Relaxed point defects in AgAu2O15Sc6Ga3 (Cm)

Each is one defect in a periodic cell, named by the atoms that it adds and removes. Nearby atoms may have rearranged, and its site needn't be the most stable one. Unless it was free, the lattice is the bulk crystal's, which may come from another functional.

Ga in place of one Au atom (Ag3Au5Ga10O45Sc18, charge +1, atomic moments summing to 0.8 μB), loosely relaxed in r2SCAN:
81
Lattice="8.4762 -4.8945 -0.0141 8.4762 4.8945 -0.0141 -0.0198 0 11.9671" pbc="T T T"
Ga 9.929 -3.692 -0.012
Au 12.153 -1.672 -0.021
Au 6.577 -1.625 0.004
Ag 3.87 0.006 -0.001
Ag 9.426 0.107 -0.005
Au 6.595 1.639 -0.012
Au 12.231 1.638 -0.02
O 9.399 -3.285 1.824
O 6.539 -1.573 2.023
O 12.19 -1.588 2.003
O 15.096 -0.002 2.031
O 6.544 1.593 2.016
O 12.188 1.594 2.007
O 9.379 3.33 2.001
O 3.82 -0.004 2.095
O 9.46 0.014 2.058
Sc 8.472 -1.617 2.918
Sc 14.116 -1.615 2.931
Sc 8.461 1.621 2.945
Sc 14.117 1.621 2.924
Sc 2.821 -1.616 2.975
Sc 2.822 1.627 2.976
Sc 16.909 0.003 3.135
Sc 5.627 0.001 3.21
Sc 11.264 0.005 3.183
O 7.501 -3.193 3.993
O 4.665 -1.723 4.042
O 10.307 -1.724 4.005
O 1.915 0.023 4.026
O 7.6 0.008 4.014
O 13.236 0.006 4.011
O 4.655 1.723 4.036
O 10.303 1.719 4.026
O 7.493 3.202 4.017
O 8.454 -4.887 5.79
O 5.642 0.003 5.768
O 11.275 -0.009 5.764
Ga 7.532 -3.252 5.973
Ga 4.702 -1.637 5.983
O 8.465 -1.629 6.017
Ga 10.335 -1.637 5.981
Ga 1.862 0.004 5.98
Ga 7.528 -0.007 5.978
Ga 13.168 -0.001 5.956
Ga 4.703 1.64 5.978
Ga 10.346 1.637 5.973
Ga 7.524 3.263 5.967
O 11.291 -3.262 6.096
O 2.813 -1.619 6.093
O 14.121 -1.623 6.074
O 8.46 1.628 6.097
O 14.132 1.621 6.096
O 4.735 -1.57 7.922
O 10.34 -1.588 7.948
O 1.765 0.015 7.939
O 7.45 -0.034 7.938
O 13.061 -0.006 7.91
O 4.737 1.576 7.924
O 10.388 1.577 7.92
O 7.559 3.329 7.926
O 7.595 -3.285 7.952
Sc 2.815 -1.615 8.847
Sc 14.114 -1.616 8.832
Sc 2.819 1.618 8.816
Sc 8.461 1.617 8.823
Sc 14.11 1.62 8.809
Sc 8.459 -1.619 8.965
Sc 5.621 -0.001 9.05
Sc 16.911 0.004 9.029
Sc 11.266 0.004 9.052
O 12.232 -1.692 9.922
O 3.706 0.002 9.874
O 9.351 0.028 9.901
O 14.988 0.005 9.854
O 6.604 1.677 9.927
O 12.251 1.679 9.921
O 9.426 3.237 9.926
O 6.572 -1.679 9.952
O 9.426 -3.254 10.133
Ag 14.954 -0.016 11.927
Au 9.39 3.394 11.944

Au in place of one O atom (Ag3Au7Ga9O44Sc18, charge +1), loosely relaxed in r2SCAN:
81
Lattice="8.4762 -4.8945 -0.0141 8.4762 4.8945 -0.0141 -0.0198 0 11.9671" pbc="T T T"
Au 9.526 3.109 -0.006
O 6.557 -1.585 2.005
O 12.213 -1.581 1.989
O 15.107 0.001 2.038
O 6.559 1.583 2.012
O 12.205 1.58 2.005
O 9.406 3.286 2.016
O 9.365 -3.335 2.108
O 3.821 -0.002 2.069
O 9.477 -0.001 2.059
Sc 8.49 -1.649 2.915
Sc 14.131 -1.62 2.93
Sc 2.792 1.612 2.924
Sc 8.481 1.615 2.939
Sc 14.129 1.626 2.93
Sc 2.835 -1.618 2.956
Sc 8.475 -4.859 3.212
Sc 5.629 -0.004 3.18
Sc 11.278 0.002 3.184
O 4.665 -1.73 4.049
O 10.328 -1.71 4.043
O 7.619 -0.002 4.018
O 13.262 0.01 4.022
O 4.661 1.731 4.019
O 10.329 1.724 4.035
O 7.496 3.18 4.025
O 7.468 -3.163 4.06
O 1.981 -0.01 4.07
O 5.65 0.014 5.724
O 8.483 -4.866 5.767
O 11.3 0.015 5.764
Ga 7.531 0.037 5.927
Ga 4.738 1.656 5.928
Ga 7.55 3.286 5.949
Ga 7.549 -3.24 5.996
Ga 4.722 -1.613 5.99
Ga 10.371 -1.617 5.967
Ga 1.883 0.023 6.005
Ga 13.189 0.027 5.951
Ga 10.374 1.659 5.966
O 14.15 -1.601 6.111
O 8.487 1.658 6.118
O 5.678 -3.246 6.171
O 2.832 -1.591 6.178
O 8.479 -1.596 6.171
O 2.853 1.643 6.18
O 10.411 -1.564 7.939
O 4.781 -1.528 7.934
O 13.075 0.029 7.89
O 7.398 0.068 7.882
O 4.829 1.565 7.882
O 10.431 1.585 7.906
O 7.622 3.391 7.924
O 7.658 -3.329 7.994
O 1.739 0.069 8.002
Sc 14.155 -1.589 8.749
Sc 8.419 -1.497 8.656
Sc 2.967 1.622 8.661
Sc 5.663 -3.249 8.819
Sc 2.85 -1.59 8.823
Sc 8.499 1.656 8.791
Sc 11.306 0.041 9.044
Sc 5.654 0.025 9.118
Sc 8.425 4.847 9.149
O 3.723 0.049 9.848
O 14.941 -0.004 9.849
O 9.343 0.059 9.827
O 6.652 -1.648 9.898
O 12.359 -1.649 9.877
O 6.647 1.727 9.914
O 12.284 1.714 9.912
O 9.484 3.17 9.926
Au 9.976 -2.351 10.86
Au 6.602 -1.615 11.938
Au 12.325 -1.61 11.931
Ag 14.654 -0.099 11.937
Ag 3.774 0.013 11.942
Ag 9.287 0.165 11.944
Au 6.587 1.644 11.945
Au 12.215 1.65 11.942
Au 8.668 -4.128 11.951

Au in place of one O atom (Ag3Au7Ga9O44Sc18, charge +3), loosely relaxed in r2SCAN:
81
Lattice="8.4762 -4.8945 -0.0141 8.4762 4.8945 -0.0141 -0.0198 0 11.9671" pbc="T T T"
Au 9.509 3.255 -0.01
Au 8.369 -4.071 0.306
O 12.23 -1.601 1.94
O 6.592 -1.597 1.966
O 9.493 0.022 2.04
O 15.153 0.014 1.991
O 6.584 1.585 1.995
O 12.221 1.592 1.974
O 9.42 3.334 2.007
O 9.399 -3.317 2.086
O 3.85 -0.003 2.056
Sc 5.67 -3.261 2.934
Sc 8.51 -1.615 2.932
Sc 2.841 1.613 2.925
Sc 8.505 1.631 2.945
Sc 5.678 3.278 2.92
Sc 2.859 -1.612 2.954
Sc 5.646 0 3.179
Sc 11.294 0.012 3.165
Sc 8.504 -4.869 3.311
O 4.688 -1.737 4.038
O 10.346 -1.708 4.027
O 7.634 0.003 4.003
O 13.28 0.007 3.997
O 4.688 1.744 4.006
O 10.356 1.729 4.026
O 7.5 3.191 4.015
O 7.486 -3.153 4.053
O 2.009 0.003 4.073
O 8.49 -4.873 5.748
O 5.658 0.012 5.705
O 11.304 0.011 5.777
Ga 7.532 0.047 5.917
Ga 13.191 0.021 5.936
Ga 4.753 1.654 5.918
Ga 7.552 3.276 5.937
Ga 7.555 -3.239 5.986
Ga 4.731 -1.613 5.981
Ga 10.379 -1.618 5.959
Ga 1.896 0.025 6.009
Ga 10.38 1.657 5.968
O 14.156 -1.601 6.125
O 8.496 1.658 6.086
O 5.683 -3.254 6.197
O 2.84 -1.594 6.203
O 8.484 -1.588 6.184
O 2.865 1.648 6.192
O 4.791 -1.519 7.941
O 13.064 0.005 7.9
O 7.396 0.087 7.885
O 4.84 1.544 7.882
O 10.408 1.574 7.929
O 7.623 3.353 7.916
O 7.672 -3.334 7.985
O 10.397 -1.587 7.964
O 1.736 0.076 8.006
Sc 8.41 -1.483 8.594
Sc 2.984 1.622 8.632
Sc 14.146 -1.608 8.737
Sc 5.655 -3.263 8.762
Sc 2.85 -1.594 8.803
Sc 8.494 1.641 8.829
Sc 11.299 0.025 9.039
Sc 5.646 0.016 9.128
Sc 8.4 4.806 9.053
O 9.335 0.003 9.848
O 14.963 -0.007 9.826
O 6.685 -1.679 9.898
O 12.317 -1.717 9.875
O 3.704 0.056 9.86
O 6.638 1.72 9.935
O 12.282 1.708 9.908
O 9.472 3.22 9.946
Au 9.769 -2.327 11.138
Au 6.657 -1.68 11.912
Au 12.291 -1.744 11.892
Ag 14.476 -0.142 11.876
Ag 3.811 -0.007 11.941
Ag 9.308 0.284 11.941
Au 6.6 1.645 11.95
Au 12.201 1.68 11.926

Au in place of one O atom (Ag3Au7Ga9O44Sc18, charge -1), loosely relaxed in r2SCAN:
81
Lattice="8.4762 -4.8945 -0.0141 8.4762 4.8945 -0.0141 -0.0198 0 11.9671" pbc="T T T"
Au 9.571 3.123 -0.005
Au 8.123 -4.389 0.064
O 6.561 -1.579 2.007
O 12.167 -1.613 1.972
O 6.57 1.575 1.993
O 12.207 1.577 2.004
O 9.435 3.274 2.041
O 3.842 -0.005 2.071
O 9.49 -0.016 2.054
O 9.399 -3.325 2.154
O 15.151 0.004 2.198
Sc 5.678 -3.28 2.93
Sc 8.503 -1.664 2.906
Sc 2.79 1.603 2.945
Sc 8.494 1.615 2.915
Sc 5.67 3.277 2.897
Sc 2.843 -1.622 2.957
Sc 8.482 -4.858 3.235
Sc 5.648 -0.005 3.191
Sc 11.277 -0.007 3.188
O 10.335 -1.707 4.05
O 7.636 0.002 4.006
O 13.248 -0.006 4.019
O 4.686 1.746 4.023
O 10.334 1.721 4.03
O 7.497 3.133 4.039
O 7.475 -3.126 4.082
O 4.676 -1.742 4.054
O 2.021 -0.029 4.09
O 8.489 -4.869 5.713
O 5.662 0.01 5.685
O 11.293 0.017 5.714
Ga 7.541 0.03 5.922
Ga 13.181 0.025 5.929
Ga 4.739 1.65 5.926
Ga 7.572 3.276 5.949
Ga 7.574 -3.236 6.006
Ga 4.727 -1.616 5.976
Ga 10.378 -1.611 5.97
Ga 1.885 0.025 6.023
Ga 10.381 1.652 5.962
O 8.501 1.638 6.103
O 5.691 -3.255 6.189
O 2.835 -1.598 6.173
O 8.495 -1.586 6.152
O 14.159 -1.599 6.152
O 2.852 1.648 6.153
O 12.995 0.033 7.834
O 4.781 -1.503 7.898
O 10.425 -1.547 7.916
O 7.41 0.055 7.87
O 4.814 1.526 7.856
O 10.442 1.565 7.89
O 7.668 3.367 7.889
O 7.695 -3.296 7.964
O 1.752 0.073 7.989
Sc 14.161 -1.578 8.641
Sc 5.676 -3.263 8.737
Sc 8.463 -1.5 8.71
Sc 2.944 1.647 8.723
Sc 2.844 -1.595 8.787
Sc 8.507 1.663 8.785
Sc 5.671 0.026 9.106
Sc 11.302 0.015 9.082
Sc 8.409 4.86 9.205
O 14.9 0.002 9.632
O 12.401 -1.66 9.833
O 3.741 0.02 9.844
O 9.342 0.086 9.813
O 6.638 -1.663 9.875
O 6.646 1.742 9.883
O 12.285 1.722 9.891
O 9.519 3.159 9.908
Au 9.763 -2.797 10.865
Ag 14.156 -0.181 11.833
Au 12.109 -1.764 11.882
Au 6.601 -1.677 11.921
Ag 3.804 0.003 11.937
Ag 9.376 0.021 11.917
Au 6.592 1.676 11.918
Au 12.162 1.699 11.929

Au in place of one O atom (Ag3Au7Ga9O44Sc18, charge -3), loosely relaxed in r2SCAN:
81
Lattice="8.4762 -4.8945 -0.0141 8.4762 4.8945 -0.0141 -0.0198 0 11.9671" pbc="T T T"
Au 8.937 4.512 0.03
O 6.571 -1.528 2.014
O 12.229 -1.549 1.999
O 6.502 1.618 1.985
O 12.199 1.622 2.039
O 3.815 0.031 2.07
O 15.107 0.061 2.121
O 9.369 -3.255 2.162
O 9.527 -0.064 2.217
O 9.408 3.474 2.273
Sc 8.526 1.678 2.728
Sc 5.647 -3.225 2.934
Sc 11.254 -3.234 2.901
Sc 14.143 -1.574 2.924
Sc 2.802 -1.557 2.98
Sc 8.502 -1.618 2.978
Sc 8.483 -4.813 3.247
Sc 11.271 0.025 3.246
Sc 5.63 0.056 3.191
O 7.6 0.091 4.01
O 13.285 0.052 4.046
O 4.658 1.778 4.018
O 10.324 1.754 4.042
O 7.453 3.158 4.036
O 7.417 -3.081 4.114
O 4.667 -1.696 4.065
O 10.36 -1.722 4.097
O 2.046 0.091 4.123
O 8.47 -4.847 5.697
O 5.625 0.046 5.675
O 11.298 0.029 5.688
Ga 7.517 0.061 5.9
Ga 4.711 1.675 5.93
Ga 10.378 1.678 5.932
Ga 7.524 3.3 5.917
Ga 7.543 -3.214 6.022
Ga 4.709 -1.585 5.981
Ga 10.379 -1.594 6
Ga 13.17 0.048 5.961
Ga 1.872 0.081 6.019
O 8.49 -1.561 6.134
O 14.106 -1.587 6.103
O 5.655 -3.229 6.201
O 11.331 -3.212 6.166
O 2.813 -1.549 6.171
O 8.491 1.676 6.187
O 7.309 0.031 7.813
O 10.525 1.525 7.812
O 7.533 3.43 7.833
O 10.426 -1.556 7.933
O 4.785 -1.49 7.891
O 13.015 0.035 7.874
O 4.777 1.572 7.874
O 7.645 -3.3 7.956
O 1.738 0.152 7.954
Sc 8.509 1.672 8.622
Sc 2.799 -1.589 8.748
Sc 14.13 -1.567 8.715
Sc 8.44 -1.474 8.721
Sc 5.648 -3.244 8.762
Sc 2.916 1.671 8.768
Sc 11.249 0.042 9.123
Sc 5.64 0.05 9.097
Sc 8.423 4.805 9.152
O 9.275 0.107 9.614
O 9.487 3.134 9.582
O 3.705 0.026 9.827
O 14.906 0.033 9.766
O 6.612 1.752 9.84
O 12.372 -1.651 9.874
O 6.608 -1.635 9.898
O 12.288 1.746 9.88
Au 9.522 -2.983 10.906
Au 12.363 -1.671 11.922
Au 6.592 -1.589 11.938
Ag 9.841 -0.587 11.922
Ag 3.594 0.013 11.929
Ag 14.731 0.285 11.926
Au 12.159 1.644 11.941
Au 6.502 1.694 11.89
Au 9.289 1.934 11.919

Au in place of one O atom (Ag3Au7Ga9O44Sc18, charge +2, atomic moments summing to 0.8 μB), loosely relaxed in r2SCAN:
81
Lattice="8.4762 -4.8945 -0.0141 8.4762 4.8945 -0.0141 -0.0198 0 11.9671" pbc="T T T"
Au 9.514 3.223 -0.007
Au 8.438 -4.05 0.133
O 6.575 -1.591 1.988
O 12.22 -1.584 1.965
O 9.488 0.011 2.048
O 15.13 0.009 2.017
O 6.573 1.582 2.003
O 12.212 1.59 1.99
O 9.411 3.319 2.011
O 9.38 -3.323 2.109
O 3.838 0.001 2.061
Sc 5.662 -3.263 2.939
Sc 8.503 -1.632 2.927
Sc 14.144 -1.617 2.918
Sc 2.812 1.615 2.923
Sc 8.494 1.625 2.94
Sc 2.847 -1.611 2.955
Sc 5.638 0.001 3.184
Sc 11.286 0.011 3.18
Sc 8.489 -4.858 3.261
O 4.677 -1.732 4.044
O 10.34 -1.704 4.039
O 7.628 0.003 4.011
O 13.272 0.009 4.01
O 4.676 1.741 4.013
O 10.34 1.732 4.03
O 7.496 3.187 4.019
O 7.472 -3.154 4.059
O 1.998 -0.002 4.072
O 5.657 0.014 5.714
O 8.487 -4.866 5.75
O 11.301 0.018 5.77
Ga 7.534 0.042 5.925
Ga 13.19 0.027 5.942
Ga 4.749 1.655 5.923
Ga 7.554 3.286 5.943
Ga 7.552 -3.238 5.994
Ga 4.727 -1.612 5.986
Ga 10.377 -1.614 5.965
Ga 1.889 0.025 6.006
Ga 10.375 1.662 5.969
O 14.154 -1.599 6.126
O 8.489 1.661 6.099
O 5.681 -3.249 6.188
O 2.837 -1.591 6.192
O 8.484 -1.593 6.181
O 2.86 1.647 6.188
O 4.787 -1.521 7.938
O 13.064 0.021 7.894
O 7.403 0.077 7.888
O 4.84 1.552 7.88
O 10.415 1.584 7.921
O 7.629 3.378 7.922
O 7.666 -3.331 7.994
O 10.407 -1.571 7.951
O 1.734 0.072 8.002
Sc 8.421 -1.488 8.636
Sc 2.977 1.619 8.633
Sc 14.151 -1.596 8.731
Sc 5.658 -3.255 8.791
Sc 2.849 -1.588 8.809
Sc 8.496 1.652 8.82
Sc 11.299 0.037 9.044
Sc 5.653 0.022 9.123
Sc 8.407 4.834 9.112
O 9.34 0.035 9.84
O 14.94 -0.01 9.835
O 6.667 -1.664 9.904
O 12.334 -1.681 9.876
O 3.718 0.051 9.852
O 6.643 1.726 9.926
O 12.281 1.717 9.912
O 9.479 3.207 9.943
Au 9.948 -2.492 10.922
Au 6.634 -1.66 11.929
Au 12.291 -1.668 11.912
Ag 14.536 -0.163 11.915
Ag 3.796 0.003 11.94
Ag 9.338 0.155 11.938
Au 6.603 1.637 11.948
Au 12.2 1.673 11.936

Au in place of one O atom (Ag3Au7Ga9O44Sc18, charge -2, atomic moments summing to 0.7 μB), loosely relaxed in r2SCAN:
81
Lattice="8.4762 -4.8945 -0.0141 8.4762 4.8945 -0.0141 -0.0198 0 11.9671" pbc="T T T"
Ag 9.591 -0.605 0.009
Au 0.652 -0.35 0.108
O 6.561 -1.53 2.014
O 12.205 -1.536 1.994
O 6.496 1.622 1.992
O 12.194 1.627 2.024
O 3.817 0.033 2.071
O 15.105 0.062 2.093
O 9.358 -3.255 2.153
O 9.519 -0.047 2.16
O 9.401 3.471 2.277
Sc 8.509 1.688 2.75
Sc 5.64 -3.224 2.928
Sc 11.251 -3.231 2.889
Sc 14.131 -1.573 2.923
Sc 2.803 -1.557 2.977
Sc 8.492 -1.614 2.972
Sc 11.271 0.031 3.234
Sc 5.626 0.057 3.197
Sc 8.478 -4.814 3.261
O 7.612 0.094 4.008
O 13.277 0.056 4.032
O 10.313 1.746 4.036
O 4.647 1.78 4.017
O 7.444 3.165 4.034
O 7.417 -3.082 4.1
O 4.661 -1.697 4.062
O 10.346 -1.708 4.083
O 2.044 0.097 4.119
O 8.469 -4.849 5.702
O 5.631 0.048 5.68
O 11.303 0.028 5.696
Ga 7.522 0.065 5.902
Ga 4.716 1.682 5.925
Ga 10.373 1.674 5.931
Ga 7.52 3.299 5.925
Ga 7.539 -3.214 6.012
Ga 4.713 -1.588 5.977
Ga 10.373 -1.594 5.988
Ga 13.175 0.048 5.957
Ga 1.877 0.076 6.011
O 8.482 -1.563 6.14
O 14.109 -1.581 6.088
O 5.657 -3.231 6.194
O 11.334 -3.209 6.19
O 2.815 -1.559 6.177
O 8.488 1.682 6.184
O 7.34 0.032 7.831
O 10.504 1.515 7.821
O 4.795 -1.5 7.891
O 10.41 -1.547 7.926
O 13.04 0.03 7.883
O 1.736 0.141 7.944
O 4.798 1.582 7.873
O 7.531 3.428 7.853
O 7.643 -3.306 7.953
Sc 2.81 -1.588 8.745
Sc 8.436 -1.486 8.71
Sc 2.928 1.664 8.716
Sc 8.512 1.667 8.657
Sc 5.653 -3.243 8.774
Sc 14.131 -1.572 8.753
Sc 5.639 0.043 9.093
Sc 11.264 0.039 9.099
Sc 8.435 4.814 9.134
O 9.489 3.151 9.581
O 9.301 0.084 9.692
O 3.707 0.037 9.812
O 14.935 0.033 9.806
O 12.333 -1.653 9.874
O 6.612 -1.638 9.898
O 6.61 1.742 9.854
O 12.286 1.735 9.883
Au 9.559 -3.009 10.871
Au 6.59 -1.581 11.939
Au 12.271 -1.625 11.918
Ag 3.664 0.032 11.922
Ag 14.838 0.155 11.934
Au 6.489 1.675 11.9
Au 12.192 1.662 11.936
Au 9.282 1.991 11.87

Au in place of one Sc atom (Ag3Au7Ga9O45Sc17, charge -2), loosely relaxed in r2SCAN:
81
Lattice="8.4762 -4.8945 -0.0141 8.4762 4.8945 -0.0141 -0.0198 0 11.9671" pbc="T T T"
Au 9.523 -3.447 0.087
Au 6.332 -1.644 0.12
Ag 9.6 0.281 0.123
O 12.146 -1.636 2.004
O 15.088 0.071 2.046
O 6.624 1.559 2.016
O 12.276 1.555 1.995
O 9.313 3.257 1.998
O 9.442 -3.309 2.091
O 6.51 -1.639 2.115
O 3.794 0.078 2.073
O 9.428 0.053 2.151
Sc 2.816 -1.623 2.786
Sc 14.118 -1.625 2.779
Sc 8.468 -1.62 2.923
Sc 11.279 -0.005 3.144
Sc 16.914 -0.004 3.12
Sc 5.617 0.005 3.162
Sc 2.822 1.616 3.196
Sc 8.463 1.62 3.189
Sc 14.122 1.607 3.179
O 7.576 -3.191 4.027
O 4.566 -1.645 3.993
O 10.278 -1.639 4.025
O 1.915 -0.123 3.994
O 7.546 -0.071 4.03
O 13.222 -0.124 3.99
O 4.774 1.755 4.008
O 10.428 1.754 3.98
O 7.399 3.259 3.999
O 5.62 -0.009 5.741
O 11.293 0.017 5.742
O 2.826 1.605 5.703
O 8.485 1.641 5.695
O 14.107 1.625 5.684
O 8.471 4.883 5.751
Ga 4.695 -1.639 5.939
Ga 1.873 -0.01 5.944
Ga 13.174 -0.005 5.935
Ga 10.362 1.646 5.928
Ga 7.53 3.259 5.949
Ga 7.537 -3.247 6.003
Ga 10.345 -1.637 5.996
Ga 7.528 -0.007 6.002
Ga 4.702 1.628 5.961
O 8.473 -1.624 6.068
O 2.823 -1.625 6.179
O 5.647 3.262 6.199
O 7.382 -3.496 7.84
O 10.658 -1.658 7.83
O 7.37 0.265 7.834
O 10.304 1.555 7.838
O 4.814 -1.655 7.851
O 1.815 0.085 7.856
O 13.128 0.08 7.855
O 4.652 1.545 7.88
O 7.634 3.243 7.87
Sc 5.652 3.261 8.708
Sc 2.826 -1.622 8.766
Sc 8.442 -4.873 8.933
Sc 5.658 -0.019 8.95
Sc 11.28 -0.033 8.913
Sc 8.466 1.594 8.948
Sc 14.147 1.604 8.931
Sc 11.273 -3.265 8.954
O 3.732 -0.063 9.828
O 15.021 -0.088 9.846
O 12.32 -1.64 9.911
O 6.545 1.691 9.922
O 12.208 1.671 9.87
O 9.474 3.26 9.881
O 9.629 0.31 10.027
O 9.551 -3.56 10.058
O 6.22 -1.667 10.086
Au 8.455 -1.475 10.161
Au 12.241 -1.633 11.941
Ag 3.756 0.032 11.93
Ag 15.047 -0.009 11.925
Au 12.238 1.622 11.914
Au 9.385 3.272 11.918
Au 6.569 1.638 11.951

Au in place of one Sc atom (Ag3Au7Ga9O45Sc17, charge -1, atomic moments summing to 1 μB), loosely relaxed in r2SCAN:
81
Lattice="8.4762 -4.8945 -0.0141 8.4762 4.8945 -0.0141 -0.0198 0 11.9671" pbc="T T T"
Au 9.577 -3.5 0.074
Au 6.224 -1.683 0.102
Ag 9.697 0.348 0.113
O 12.151 -1.631 1.996
O 15.089 0.074 2.042
O 6.627 1.562 2.002
O 12.276 1.566 1.984
O 9.317 3.264 1.984
O 9.45 -3.316 2.068
O 6.494 -1.649 2.088
O 3.791 0.078 2.054
O 9.436 0.057 2.13
Sc 2.813 -1.615 2.804
Sc 14.12 -1.622 2.782
Sc 8.471 -1.618 2.911
Sc 16.914 -0.004 3.125
Sc 5.616 0.007 3.152
Sc 11.276 -0.006 3.15
Sc 2.826 1.618 3.197
Sc 8.464 1.618 3.187
Sc 14.123 1.607 3.194
O 7.582 -3.186 4.015
O 4.569 -1.637 3.991
O 10.276 -1.64 4.01
O 1.915 -0.117 3.992
O 7.543 -0.077 4.011
O 13.22 -0.121 3.986
O 4.779 1.749 4
O 10.427 1.754 3.978
O 7.404 3.259 3.994
O 11.291 0.015 5.738
O 2.829 1.609 5.699
O 8.482 1.633 5.692
O 14.11 1.626 5.68
O 5.626 -0.007 5.754
O 8.47 4.885 5.753
Ga 4.693 -1.637 5.937
Ga 1.873 -0.008 5.942
Ga 13.173 -0.004 5.934
Ga 10.36 1.644 5.932
Ga 7.531 3.257 5.947
Ga 7.539 -3.243 6.002
Ga 10.344 -1.637 5.995
Ga 7.531 -0.014 6.004
Ga 4.706 1.632 5.953
O 8.476 -1.624 6.058
O 2.819 -1.625 6.176
O 5.648 3.265 6.196
O 7.385 -3.484 7.843
O 10.65 -1.656 7.832
O 7.383 0.246 7.846
O 10.307 1.556 7.849
O 4.803 -1.657 7.851
O 1.82 0.084 7.858
O 13.123 0.08 7.856
O 4.656 1.553 7.875
O 7.635 3.241 7.87
Sc 5.655 3.266 8.71
Sc 2.822 -1.618 8.757
Sc 8.438 -4.872 8.912
Sc 11.284 -3.258 8.93
Sc 5.652 -0.006 8.914
Sc 11.267 -0.041 8.906
Sc 8.463 1.584 8.94
Sc 14.145 1.598 8.906
O 3.733 -0.057 9.833
O 12.321 -1.637 9.916
O 15.024 -0.08 9.851
O 6.547 1.684 9.924
O 12.206 1.671 9.89
O 9.469 3.262 9.888
O 9.586 0.241 10.017
O 9.563 -3.549 10.053
O 6.206 -1.654 10.078
Au 8.41 -1.538 10.497
Au 12.254 -1.63 11.94
Ag 15.05 -0.013 11.927
Ag 3.753 0.054 11.925
Au 6.583 1.643 11.944
Au 12.244 1.645 11.921
Au 9.378 3.297 11.915

Au in place of one Sc atom (Ag3Au7Ga9O45Sc17, charge -3, atomic moments summing to 0.7 μB), relaxed in r2SCAN:
81
Lattice="8.4762 -4.8945 -0.0141 8.4762 4.8945 -0.0141 -0.0198 0 11.9671" pbc="T T T"
Au 9.585 -3.593 0.087
Au 6.224 -1.652 0.094
Ag 9.916 0.677 0.171
O 12.132 -1.638 2.008
O 15.091 0.068 2.05
O 6.622 1.548 2.015
O 12.293 1.55 1.992
O 9.298 3.261 1.993
O 9.46 -3.372 2.099
O 6.451 -1.644 2.105
O 3.796 0.079 2.081
O 9.44 0.074 2.191
Sc 2.814 -1.623 2.77
Sc 8.464 -1.624 2.789
Sc 14.111 -1.631 2.766
Sc 5.609 -0.004 3.179
Sc 11.262 -0.015 3.176
Sc 16.913 -0.011 3.158
Sc 2.817 1.605 3.204
Sc 8.463 1.6 3.196
Sc 14.118 1.607 3.19
O 7.583 -3.169 4.001
O 4.544 -1.653 3.994
O 10.247 -1.659 4.003
O 1.922 -0.149 3.996
O 7.542 -0.106 4.007
O 13.225 -0.136 3.99
O 4.776 1.762 4.005
O 10.436 1.775 3.978
O 7.379 3.248 3.999
O 5.61 -0.011 5.701
O 11.285 0.009 5.692
O 2.822 1.597 5.676
O 8.481 1.627 5.667
O 14.108 1.621 5.657
O 8.464 4.879 5.698
Ga 4.688 -1.643 5.925
Ga 1.869 -0.018 5.931
Ga 13.169 -0.008 5.936
Ga 10.36 1.645 5.915
Ga 7.523 3.251 5.945
Ga 7.536 -3.249 5.981
Ga 10.335 -1.646 5.972
Ga 7.52 -0.022 5.978
Ga 4.698 1.628 5.959
O 8.469 -1.63 6.08
O 2.82 -1.628 6.173
O 5.641 3.26 6.191
O 7.371 -3.521 7.811
O 4.813 -1.662 7.821
O 10.678 -1.664 7.796
O 1.803 0.085 7.828
O 13.116 0.089 7.843
O 7.34 0.273 7.801
O 10.3 1.554 7.81
O 4.642 1.545 7.865
O 7.633 3.245 7.851
Sc 5.642 3.263 8.697
Sc 2.821 -1.625 8.752
Sc 8.442 -4.859 8.938
Sc 5.685 -3.268 8.949
Sc 5.66 -0.032 8.949
Sc 11.241 -0.044 8.917
Sc 8.456 1.564 8.935
Sc 11.254 -3.262 8.955
O 3.721 -0.071 9.79
O 15.014 -0.088 9.841
O 12.313 -1.639 9.903
O 9.551 0.234 9.921
O 6.534 1.692 9.91
O 12.202 1.67 9.857
O 9.463 3.248 9.858
O 9.59 -3.625 10.051
O 6.179 -1.651 10.057
Au 8.611 -1.321 11.095
Au 12.215 -1.626 11.939
Ag 3.759 0.023 11.916
Ag 15.049 -0.02 11.926
Au 6.569 1.625 11.945
Au 12.355 1.665 11.903
Au 9.35 3.33 11.903
